Relaxed structures: P63/mcm Mn5Ge3(0001) on R-3m Bi2Se3(0001)

1 cell of Mn5Ge3(0001) on 3 of Bi2Se3(0001), with [11-20] along [10-10]; the film is strained by +0.2% and +0.2% in the plane and −0.3% along its normal. The learned potential PET-MAD placed the film on the substrate, for up to three pairs of terminations. DFT then relaxed up to 6 Å on each side of the interface, with the rest of the substrate held and the rest of the film rigid, and the same atoms of each slab alone.

The interface (18 Bi, 15 Ge, 25 Mn and 27 Se atoms), relaxed in r2SCAN+rVV10:
85
Lattice="0 7.1838 0 -6.2213 -3.5919 0 0 0 53.76" pbc="T T F"
Se -6.213 -3.585 7.17
Se -4.139 0.007 7.17
Se -2.066 3.599 7.17
Bi -4.141 -2.388 8.709
Bi -6.215 1.204 8.709
Bi -2.067 1.204 8.709
Se -6.216 -1.194 10.646
Se -2.069 -1.194 10.646
Se -4.143 2.398 10.646
Bi -4.148 0 12.565
Bi 0 0 12.565
Bi -2.074 3.592 12.565
Se -4.148 -2.395 14.123
Se -2.074 1.197 14.123
Se 0 4.789 14.123
Se -2.074 -1.197 16.87
Se -4.148 2.395 16.87
Se 0 2.395 16.87
Bi -4.148 0 18.429
Bi 0 0 18.429
Bi -2.074 3.592 18.429
Se -4.148 -2.395 20.364
Se -2.074 1.197 20.364
Se 0 4.789 20.364
Bi -2.074 -1.197 22.3
Bi -4.148 2.395 22.3
Bi 0 2.395 22.3
Se -4.148 0 23.858
Se 0 0 23.858
Se -2.074 3.592 23.858
Se -4.148 -2.395 26.605
Se -2.074 1.197 26.605
Se 0 4.789 26.605
Bi -2.074 -1.197 28.164
Bi -4.148 2.395 28.164
Bi 0 2.395 28.164
Se -6.183 -3.562 30.127
Se -4.182 -0.014 30.062
Se -2.001 3.54 30.069
Bi -2.921 1.443 32.037
Bi -0.887 5.348 32.06
Bi -4.065 4.388 32.223
Se -4.08 -0.099 34.271
Se -6.124 3.581 34.291
Se -2.018 3.55 34.377
Mn -6.061 1.165 35.247
Mn -2.001 1.09 35.287
Mn -4.016 -0.66 36.93
Ge -4.023 1.922 36.924
Ge -0.231 2.541 36.891
Mn -5.572 3.828 36.932
Ge -1.588 6.127 36.911
Mn -2.48 3.836 36.964
Mn -6.095 1.13 38.02
Mn -1.938 1.139 38.022
Mn -5.51 -1.595 39.394
Ge -4.019 0.4 39.351
Mn -4.022 3.013 39.392
Ge -1.548 3.3 39.361
Mn -2.531 5.588 39.384
Ge -0.272 6.893 39.353
Mn -6.094 1.136 40.561
Mn -1.947 1.136 40.56
Mn -4.023 -0.722 41.825
Ge -4.023 1.892 41.825
Ge -0.258 2.554 41.825
Mn -5.524 3.861 41.825
Mn -2.522 3.861 41.825
Ge -1.567 6.146 41.825
Mn -6.097 1.136 43.067
Mn -1.949 1.136 43.067
Mn -5.524 -1.589 44.308
Ge -4.023 0.381 44.308
Mn -4.023 2.994 44.308
Ge -1.567 3.31 44.308
Mn -2.522 5.595 44.308
Ge -0.258 6.902 44.308
Mn -6.097 1.136 45.55
Mn -1.949 1.136 45.55
Mn -4.023 -0.722 46.792
Ge -4.023 1.892 46.792
Ge -0.258 2.554 46.792
Mn -5.524 3.861 46.792
Mn -2.522 3.861 46.792
Ge -1.567 6.146 46.792

The strained slab of P63/mcm Mn5Ge3(0001) alone (15 Ge and 25 Mn atoms), relaxed in r2SCAN+rVV10:
40
Lattice="0 7.1838 0 -6.2213 -3.5919 0 0 0 25.6" pbc="T T F"
Mn -6.138 1.13 6.988
Mn -1.992 1.128 6.988
Ge -4.064 1.931 8.142
Ge -0.26 2.523 8.14
Ge -1.65 6.114 8.139
Mn -4.065 -0.657 8.578
Mn -5.631 3.816 8.577
Mn -2.5 3.817 8.581
Mn -6.139 1.128 9.618
Mn -1.991 1.128 9.618
Mn -5.579 -1.59 10.947
Ge -4.066 0.387 10.931
Mn -4.065 2.97 10.949
Ge -1.595 3.294 10.934
Ge -0.313 6.886 10.931
Mn -2.55 5.594 10.95
Mn -6.139 1.129 12.178
Mn -1.992 1.127 12.178
Mn -4.065 -0.73 13.421
Ge -4.065 1.883 13.421
Ge -0.3 2.546 13.421
Mn -5.567 3.853 13.421
Mn -2.564 3.853 13.421
Ge -1.609 6.138 13.421
Mn -6.139 1.128 14.663
Mn -1.992 1.128 14.663
Mn -5.567 -1.597 15.904
Ge -4.065 0.372 15.904
Mn -4.065 2.986 15.904
Ge -1.609 3.302 15.904
Mn -2.564 5.587 15.904
Ge -0.3 6.893 15.904
Mn -6.139 1.128 17.146
Mn -1.992 1.128 17.146
Mn -4.065 -0.73 18.388
Ge -4.065 1.883 18.388
Ge -0.3 2.546 18.388
Mn -5.567 3.853 18.388
Mn -2.564 3.853 18.388
Ge -1.609 6.138 18.388

The interface (18 Bi, 15 Ge, 25 Mn and 27 Se atoms), relaxed in r2SCAN+rVV10:
85
Lattice="0 7.1838 0 -6.2213 -3.5919 0 0 0 53.76" pbc="T T F"
Se -6.213 -3.585 6.794
Se -4.139 0.007 6.794
Se -2.066 3.599 6.794
Bi -4.141 -2.388 8.333
Bi -6.215 1.204 8.333
Bi -2.067 1.204 8.333
Se -6.216 -1.194 10.269
Se -2.069 -1.194 10.269
Se -4.143 2.398 10.269
Bi -4.148 0 12.188
Bi 0 0 12.188
Bi -2.074 3.592 12.188
Se -4.148 -2.395 13.747
Se -2.074 1.197 13.747
Se 0 4.789 13.747
Se -2.074 -1.197 16.494
Se -4.148 2.395 16.494
Se 0 2.395 16.494
Bi -4.148 0 18.053
Bi 0 0 18.053
Bi -2.074 3.592 18.053
Se -4.148 -2.395 19.988
Se -2.074 1.197 19.988
Se 0 4.789 19.988
Bi -2.074 -1.197 21.923
Bi -4.148 2.395 21.923
Bi 0 2.395 21.923
Se -4.148 0 23.482
Se 0 0 23.482
Se -2.074 3.592 23.482
Se -4.148 -2.395 26.229
Se -2.074 1.197 26.229
Se 0 4.789 26.229
Bi -2.074 -1.197 27.788
Bi -4.148 2.395 27.788
Bi 0 2.395 27.788
Se -4.116 0.018 29.777
Se -0.031 0.02 29.779
Se -2.076 3.555 29.782
Bi -0.001 4.79 31.49
Bi -4.149 -2.393 31.624
Bi -2.075 1.199 31.744
Se -6.152 -1.218 33.321
Se -4.167 2.472 33.322
Se -2.131 5.934 33.322
Mn -0.004 4.787 34.549
Ge -0.36 -0.198 35.924
Ge -4.141 0.407 35.925
Ge -1.725 3.378 35.93
Mn -5.71 -1.497 36.017
Mn -2.589 -1.493 36.019
Mn -4.147 2.985 36.017
Mn -2.077 1.193 37.035
Mn -0.001 4.79 37.122
Ge -1.679 -0.97 38.422
Ge -4.151 1.935 38.42
Ge -0.402 2.624 38.418
Mn -4.155 -0.664 38.474
Mn -5.648 3.921 38.475
Mn -2.651 3.926 38.477
Mn -0.002 4.788 39.644
Mn -2.077 1.196 39.658
Mn -5.652 -1.53 40.917
Mn -2.649 -1.529 40.917
Ge -0.385 -0.223 40.917
Ge -4.15 0.44 40.917
Mn -4.15 3.054 40.917
Ge -1.694 3.369 40.917
Mn -2.076 1.195 42.158
Mn -0.003 4.787 42.158
Mn -5.652 -3.263 43.4
Ge -1.694 -0.978 43.4
Mn -4.15 -0.663 43.4
Ge -4.15 1.951 43.4
Ge -0.385 2.614 43.4
Mn -2.649 3.921 43.4
Mn -2.076 1.195 44.642
Mn -0.003 4.787 44.642
Mn -5.652 -1.53 45.884
Mn -2.649 -1.529 45.884
Ge -0.385 -0.223 45.884
Ge -4.15 0.44 45.884
Mn -4.15 3.054 45.884
Ge -1.694 3.369 45.884
Mn -0.003 4.787 47.125

The strained slab of P63/mcm Mn5Ge3(0001) alone (15 Ge and 25 Mn atoms), relaxed in r2SCAN+rVV10:
40
Lattice="0 7.1838 0 -6.2213 -3.5919 0 0 0 25.6" pbc="T T F"
Mn -0.003 4.783 6.369
Ge -0.384 -0.196 7.538
Ge -4.125 0.418 7.54
Ge -1.72 3.351 7.542
Mn -5.687 -1.494 7.93
Mn -4.168 2.998 7.929
Mn -2.596 5.661 7.931
Mn -2.076 1.189 8.844
Mn -0.003 4.785 9.039
Mn -4.157 -0.653 10.321
Ge -4.149 1.936 10.296
Ge -0.397 2.614 10.296
Mn -5.662 3.904 10.319
Mn -2.636 3.915 10.319
Ge -1.686 6.207 10.298
Mn -2.078 1.19 11.528
Mn -0.002 4.781 11.557
Mn -5.652 -1.536 12.8
Ge -4.15 0.434 12.8
Mn -4.15 3.047 12.8
Ge -1.694 3.363 12.8
Mn -2.649 5.648 12.8
Ge -0.385 6.955 12.8
Mn -2.076 1.189 14.042
Mn -0.003 4.781 14.042
Mn -4.15 -0.669 15.283
Ge -4.15 1.945 15.283
Ge -0.385 2.607 15.283
Mn -5.652 3.914 15.283
Mn -2.649 3.914 15.283
Ge -1.694 6.199 15.283
Mn -2.076 1.189 16.525
Mn -0.003 4.781 16.525
Mn -5.652 -1.536 17.767
Ge -4.15 0.434 17.767
Mn -4.15 3.047 17.767
Ge -1.694 3.363 17.767
Mn -2.649 5.648 17.767
Ge -0.385 6.955 17.767
Mn -0.003 4.781 19.009

The interface (18 Bi, 15 Ge, 25 Mn and 27 Se atoms), relaxed in r2SCAN+rVV10:
85
Lattice="0 7.1838 0 -6.2213 -3.5919 0 0 0 53.76" pbc="T T F"
Se -6.213 -3.585 6.845
Se -4.139 0.007 6.845
Se -2.066 3.599 6.845
Bi -4.141 -2.388 8.384
Bi -6.215 1.204 8.384
Bi -2.067 1.204 8.384
Se -6.216 -1.194 10.32
Se -2.069 -1.194 10.32
Se -4.143 2.398 10.32
Bi -4.148 0 12.239
Bi 0 0 12.239
Bi -2.074 3.592 12.239
Se -4.148 -2.395 13.798
Se -2.074 1.197 13.798
Se 0 4.789 13.798
Se -2.074 -1.197 16.545
Se -4.148 2.395 16.545
Se 0 2.395 16.545
Bi -4.148 0 18.104
Bi 0 0 18.104
Bi -2.074 3.592 18.104
Se -4.148 -2.395 20.039
Se -2.074 1.197 20.039
Se 0 4.789 20.039
Bi -2.074 -1.197 21.974
Bi -4.148 2.395 21.974
Bi 0 2.395 21.974
Se -4.148 0 23.533
Se 0 0 23.533
Se -2.074 3.592 23.533
Se -4.148 -2.395 26.28
Se -2.074 1.197 26.28
Se 0 4.789 26.28
Bi -2.074 -1.197 27.839
Bi -4.148 2.395 27.839
Bi 0 2.395 27.839
Se -4.148 0.043 29.809
Se -0.038 -0.021 29.809
Se -2.037 3.57 29.81
Bi -4.146 4.789 31.613
Bi -2.072 1.198 31.706
Bi 0.001 4.789 31.706
Se -6.151 -1.237 33.278
Se -2.148 -1.237 33.278
Se -4.149 2.479 33.279
Ge -0.362 -0.208 35.823
Ge -4.149 0.416 35.823
Ge -1.713 3.383 35.824
Mn -5.718 -1.489 35.882
Mn -2.578 -1.488 35.881
Mn -4.148 2.975 35.881
Mn -2.076 1.196 36.954
Mn -0.001 4.79 36.954
Ge -1.676 -0.967 38.294
Ge -4.149 1.932 38.293
Ge -0.402 2.625 38.292
Mn -5.645 -3.258 38.37
Mn -4.15 -0.668 38.37
Mn -2.655 3.926 38.371
Mn -2.076 1.196 39.518
Mn -0.001 4.789 39.518
Mn -5.651 -1.529 40.783
Mn -2.648 -1.529 40.783
Ge -0.384 -0.222 40.783
Ge -4.149 0.441 40.783
Mn -4.149 3.055 40.783
Ge -1.693 3.37 40.783
Mn -2.075 1.196 42.025
Mn -0.002 4.788 42.025
Mn -5.651 -3.262 43.267
Ge -1.693 -0.977 43.267
Mn -4.149 -0.662 43.267
Ge -4.149 1.952 43.267
Ge -0.384 2.615 43.267
Mn -2.648 3.921 43.267
Mn -2.075 1.196 44.508
Mn -0.002 4.788 44.508
Mn -5.651 -1.529 45.75
Mn -2.648 -1.529 45.75
Ge -0.384 -0.222 45.75
Ge -4.149 0.441 45.75
Mn -4.149 3.055 45.75
Ge -1.693 3.37 45.75
Mn -2.075 1.196 46.992
Mn -0.002 4.788 46.992

The strained slab of P63/mcm Mn5Ge3(0001) alone (15 Ge and 25 Mn atoms), relaxed in r2SCAN+rVV10:
40
Lattice="0 7.1838 0 -6.2213 -3.5919 0 0 0 25.6" pbc="T T F"
Ge -4.144 0.423 7.05
Ge -1.695 3.366 7.052
Ge -0.369 6.96 7.051
Mn -5.669 -1.523 7.334
Mn -4.143 3.015 7.333
Mn -2.615 5.663 7.333
Mn -6.217 1.189 8.288
Mn -2.071 1.187 8.288
Mn -4.145 -0.652 9.718
Ge -4.144 1.934 9.69
Ge -0.389 2.613 9.687
Mn -5.661 3.905 9.72
Mn -2.628 3.905 9.717
Ge -1.679 6.204 9.69
Mn -6.218 1.19 10.915
Mn -2.071 1.188 10.915
Mn -5.646 -1.536 12.179
Ge -4.144 0.433 12.179
Mn -4.144 3.047 12.179
Ge -1.688 3.362 12.179
Mn -2.643 5.648 12.179
Ge -0.379 6.954 12.179
Mn -6.218 1.189 13.421
Mn -2.071 1.189 13.421
Mn -4.144 -0.669 14.663
Ge -4.144 1.944 14.663
Ge -0.379 2.607 14.663
Mn -5.646 3.914 14.663
Mn -2.643 3.914 14.663
Ge -1.688 6.199 14.663
Mn -6.218 1.189 15.904
Mn -2.071 1.189 15.904
Mn -5.646 -1.536 17.146
Ge -4.144 0.433 17.146
Mn -4.144 3.047 17.146
Ge -1.688 3.362 17.146
Mn -2.643 5.648 17.146
Ge -0.379 6.954 17.146
Mn -6.218 1.189 18.388
Mn -2.071 1.189 18.388
